Relaxed structures: Fd-3m Mg2GeO4(111) on P-3m1 Ba5Ta4O15(0001)

2 cells of Mg2GeO4(111) on 2 of Ba5Ta4O15(0001), with [1-10] along [11-20]; the film is strained by −0.6% and −0.6% in the plane and +0.4% along its normal. The learned potential PET-MAD placed the film on the substrate, for up to three pairs of terminations. DFT then relaxed up to 6 Å on each side of the interface, with the rest of the substrate held and the rest of the film rigid, and the same atoms of each slab alone.

The interface (20 Ba, 16 Ge, 32 Mg, 124 O and 16 Ta atoms), relaxed in r2SCAN+rVV10:
208
Lattice="5.779 0 0 0 10.0095 0 0 0 56" pbc="T T F"
Ba 0.001 3.341 7.316
Ba 2.891 8.345 7.316
O 1.406 0.821 7.628
O 4.361 0.809 7.632
O 2.891 3.374 7.634
O 1.471 5.813 7.632
O 4.295 5.826 7.628
O 0.001 8.378 7.634
Ta 5.777 0.002 8.477
Ta 2.888 5.006 8.477
Ba 2.888 1.669 9.645
Ba 5.777 6.674 9.645
O 5.778 1.703 9.948
O 1.416 4.152 9.948
O 4.365 4.154 9.946
O 2.888 6.708 9.948
O 1.476 9.159 9.946
O 4.305 9.156 9.948
Ta 0 3.337 10.992
Ta 2.889 8.342 10.992
Ba 0 0 12.216
O 2.889 0 12.216
O 1.445 2.502 12.216
O 4.334 2.502 12.216
O 0 5.005 12.216
Ba 2.889 5.005 12.216
O 1.445 7.507 12.216
O 4.334 7.507 12.216
Ta 2.889 1.668 13.44
Ta 0 6.673 13.44
O 1.459 0.842 14.469
O 4.32 0.842 14.469
O 2.889 3.32 14.469
O 1.431 5.847 14.469
O 4.348 5.847 14.469
O 0 8.325 14.469
Ba 0 3.337 14.713
Ba 2.889 8.341 14.713
Ta 0 0 15.917
Ta 2.889 5.005 15.917
O 0 1.644 16.773
O 1.466 4.183 16.773
O 4.313 4.183 16.773
O 2.889 6.649 16.773
O 1.424 9.187 16.773
O 4.355 9.187 16.773
Ba 2.889 1.668 17.302
Ba 0 6.673 17.302
Ba 0 3.337 18.912
Ba 2.889 8.341 18.912
O 1.424 0.822 19.441
O 4.355 0.822 19.441
O 2.889 3.361 19.441
O 1.466 5.827 19.441
O 4.313 5.827 19.441
O 0 8.365 19.441
Ta 0 0 20.297
Ta 2.889 5.005 20.297
Ba 2.889 1.668 21.501
Ba 0 6.673 21.501
O 0 1.685 21.746
O 1.431 4.162 21.746
O 4.348 4.162 21.746
O 2.889 6.689 21.746
O 1.459 9.167 21.746
O 4.32 9.167 21.746
Ta 0 3.337 22.775
Ta 2.889 8.341 22.775
Ba 0 0 23.998
O 2.889 0 23.998
O 1.445 2.502 23.998
O 4.334 2.502 23.998
O 0 5.005 23.998
Ba 2.889 5.005 23.998
O 1.445 7.507 23.998
O 4.334 7.507 23.998
Ta 2.887 1.651 25.219
Ta 5.774 6.685 25.236
O 4.352 0.863 26.217
O 2.895 3.336 26.23
O 0.003 8.329 26.244
O 1.47 0.845 26.252
O 1.425 5.835 26.264
O 4.351 5.852 26.278
Ba 5.776 3.333 26.437
Ba 2.864 8.331 26.556
Ta 5.729 0.062 27.694
Ta 2.865 4.901 27.684
O 1.446 4.114 28.538
O 4.319 9.246 28.478
O 5.756 1.687 28.588
O 4.323 4.153 28.563
O 2.835 6.564 28.589
O 1.326 9.141 28.59
Ba 5.695 6.614 29.075
Ba 3.03 1.727 29.37
Mg 5.7 3.267 30.056
Mg 2.838 6.715 30.523
Mg 1.345 9.175 30.513
O 0.229 4.991 31.12
O 1.471 2.652 31.201
O 4.385 7.598 31.204
O 5.727 0.091 31.319
O 4.378 2.561 31.323
O 3.051 5.037 31.304
O 2.877 10.007 31.281
O 1.388 7.516 31.391
Ge 1.64 4.25 31.932
Ge 4.343 9.239 31.911
Mg 1.437 1.046 32.41
Mg 4.592 5.782 32.357
Ge 4.396 2.563 33.051
Ge 1.489 7.566 33.175
O 2.966 6.726 33.642
O 0.06 1.742 33.698
O 2.929 1.741 33.655
O 1.523 4.24 33.694
O 4.424 4.239 33.671
O 0.042 6.704 33.69
O 4.365 9.222 33.684
O 1.481 9.259 33.664
Mg 0.05 0.073 34.861
Mg 2.934 0.074 34.856
Mg 1.504 2.561 34.881
Mg 0.054 5.051 34.89
Mg 2.973 5.067 34.854
Mg 4.378 7.557 34.862
O 1.504 0.897 36.061
O 4.399 0.887 36.067
O 0.043 3.389 36.058
O 2.943 3.408 36.067
O 1.509 5.892 36.067
O 4.394 5.902 36.061
O 0.054 8.412 36.067
O 2.933 8.394 36.058
Ge 4.383 2.558 36.669
Ge 1.494 7.563 36.669
Mg 1.499 4.229 37.257
Mg 4.388 9.234 37.257
Ge 1.504 0.895 37.843
Ge 4.393 5.9 37.843
O 2.943 0.046 38.445
O 1.488 2.567 38.445
O 0.054 5.051 38.445
O 4.377 7.572 38.445
O 0.064 0.065 38.453
O 4.382 2.557 38.451
O 2.954 5.07 38.453
O 1.493 7.562 38.451
Mg 4.388 0.893 39.639
Mg 0.054 3.395 39.639
Mg 2.944 3.396 39.638
Mg 1.498 5.897 39.639
Mg 0.055 8.401 39.638
Mg 2.944 8.4 39.639
O 0.054 1.739 40.831
O 2.933 1.721 40.822
O 1.504 4.233 40.825
O 4.399 4.224 40.831
O 0.043 6.725 40.822
O 2.943 6.744 40.831
O 1.509 9.228 40.831
O 4.394 9.238 40.825
Ge 1.494 0.89 41.433
Ge 4.383 5.895 41.433
Mg 4.388 2.561 42.02
Mg 1.499 7.566 42.02
Ge 1.504 4.232 42.607
Ge 4.393 9.237 42.607
O 1.493 0.889 43.215
O 4.377 0.899 43.209
O 0.064 3.401 43.218
O 2.943 3.382 43.209
O 1.488 5.904 43.209
O 4.382 5.894 43.215
O 0.054 8.387 43.209
O 2.954 8.406 43.218
Mg 0.091 1.724 44.437
Mg 2.956 1.732 44.406
Mg 4.369 4.23 44.388
Mg 0.01 6.738 44.412
Mg 1.494 9.231 44.432
Mg 2.928 6.719 44.452
O 5.746 5.091 45.508
O 2.946 0.075 45.561
O 1.551 2.53 45.588
O 2.945 5.042 45.57
O 1.439 7.546 45.641
O 4.354 7.549 45.621
O 0.107 0.077 45.651
O 4.474 2.553 45.655
Ge 1.434 4.253 46.057
Ge 4.4 9.24 46.076
Mg 1.781 0.925 46.959
Mg 4.397 5.629 46.987
Ge 4.596 2.561 47.445
Ge 1.343 7.462 47.43
O 1.093 4.322 47.725
O 4.299 9.329 47.843
O 2.722 6.58 48.035
O 0.258 1.786 48.131
O 3.147 1.757 48.125
O 5.634 6.829 48.106
O 1.5 9.1 48.135
O 4.168 4.095 48.175
Mg 4.042 7.688 48.642
Mg 5.764 0.046 48.697
Mg 2.397 3.453 48.658

The strained slab of Fd-3m Mg2GeO4(111) alone (16 Ge, 32 Mg and 64 O atoms), relaxed in r2SCAN+rVV10:
112
Lattice="5.779 0 0 0 10.0095 0 0 0 32" pbc="T T F"
Mg 5.308 3.324 6.976
Mg 2.866 6.716 6.981
Mg 1.157 9.116 6.982
O 1.292 2.659 7.456
O 0.305 5.019 7.485
O 3.178 4.968 7.481
O 4.391 7.679 7.495
O 2.755 9.952 7.507
O 5.613 0.204 7.583
O 1.392 7.471 7.784
O 3.998 2.449 7.901
Ge 1.742 4.19 8.184
Ge 4.239 9.322 8.2
Mg 1.507 1.128 8.663
Mg 4.716 5.857 8.652
Ge 4.336 2.533 9.572
Ge 1.511 7.563 9.555
O 1.595 4.225 9.968
O 4.451 4.26 10.03
O 3 6.711 9.958
O 4.336 9.245 9.986
O 1.47 9.259 9.995
O 0.066 1.736 10.054
O 2.873 1.697 10.125
O 0.063 6.711 10.07
Mg 2.91 0.049 11.224
Mg 0.046 0.069 11.187
Mg 1.485 2.553 11.244
Mg 0.074 5.049 11.229
Mg 2.989 5.064 11.19
Mg 4.384 7.56 11.2
O 1.504 0.891 12.412
O 4.398 0.881 12.418
O 0.043 3.383 12.409
O 2.943 3.402 12.418
O 1.508 5.886 12.418
O 4.393 5.896 12.412
O 0.053 8.407 12.418
O 2.932 8.388 12.409
Ge 4.383 2.553 13.02
Ge 1.493 7.557 13.02
Mg 1.498 4.224 13.608
Mg 4.388 9.228 13.608
Ge 1.503 0.89 14.194
Ge 4.393 5.894 14.194
O 2.942 0.04 14.796
O 0.064 0.059 14.805
O 1.487 2.561 14.796
O 4.382 2.551 14.802
O 0.053 5.045 14.796
O 2.953 5.064 14.805
O 1.492 7.556 14.802
O 4.376 7.566 14.796
Mg 4.387 0.887 15.99
Mg 0.054 3.389 15.99
Mg 2.944 3.39 15.99
Mg 1.498 5.892 15.99
Mg 0.054 8.395 15.99
Mg 2.943 8.394 15.99
O 0.053 1.734 17.182
O 2.932 1.715 17.173
O 1.504 4.228 17.177
O 4.398 4.218 17.182
O 0.043 6.72 17.173
O 2.943 6.738 17.182
O 1.508 9.223 17.182
O 4.393 9.232 17.177
Ge 1.493 0.884 17.784
Ge 4.383 5.889 17.784
Mg 4.388 2.555 18.372
Mg 1.498 7.56 18.372
Ge 1.503 4.226 18.958
Ge 4.393 9.231 18.958
O 1.492 0.883 19.566
O 4.376 0.893 19.56
O 0.064 3.396 19.569
O 2.942 3.377 19.56
O 1.487 5.898 19.56
O 4.382 5.888 19.566
O 0.053 8.381 19.56
O 2.953 8.4 19.569
Mg 4.369 4.224 20.739
Mg 0.091 1.719 20.788
Mg 2.956 1.726 20.757
Mg 0.009 6.732 20.764
Mg 2.927 6.713 20.803
Mg 1.494 9.226 20.783
O 2.945 0.07 21.912
O 1.55 2.524 21.939
O 2.944 5.037 21.921
O 5.746 5.085 21.859
O 0.106 0.071 22.003
O 4.474 2.548 22.006
O 1.438 7.541 21.992
O 4.354 7.543 21.973
Ge 1.433 4.247 22.408
Ge 4.4 9.234 22.427
Mg 1.781 0.919 23.311
Mg 4.396 5.624 23.338
Ge 4.596 2.555 23.796
Ge 1.342 7.457 23.781
O 1.093 4.316 24.076
O 4.298 9.323 24.194
O 2.721 6.574 24.387
O 0.257 1.78 24.483
O 3.146 1.752 24.476
O 4.168 4.09 24.526
O 5.633 6.824 24.457
O 1.499 9.094 24.486
Mg 5.763 0.04 25.048
Mg 2.396 3.447 25.009
Mg 4.041 7.682 24.993
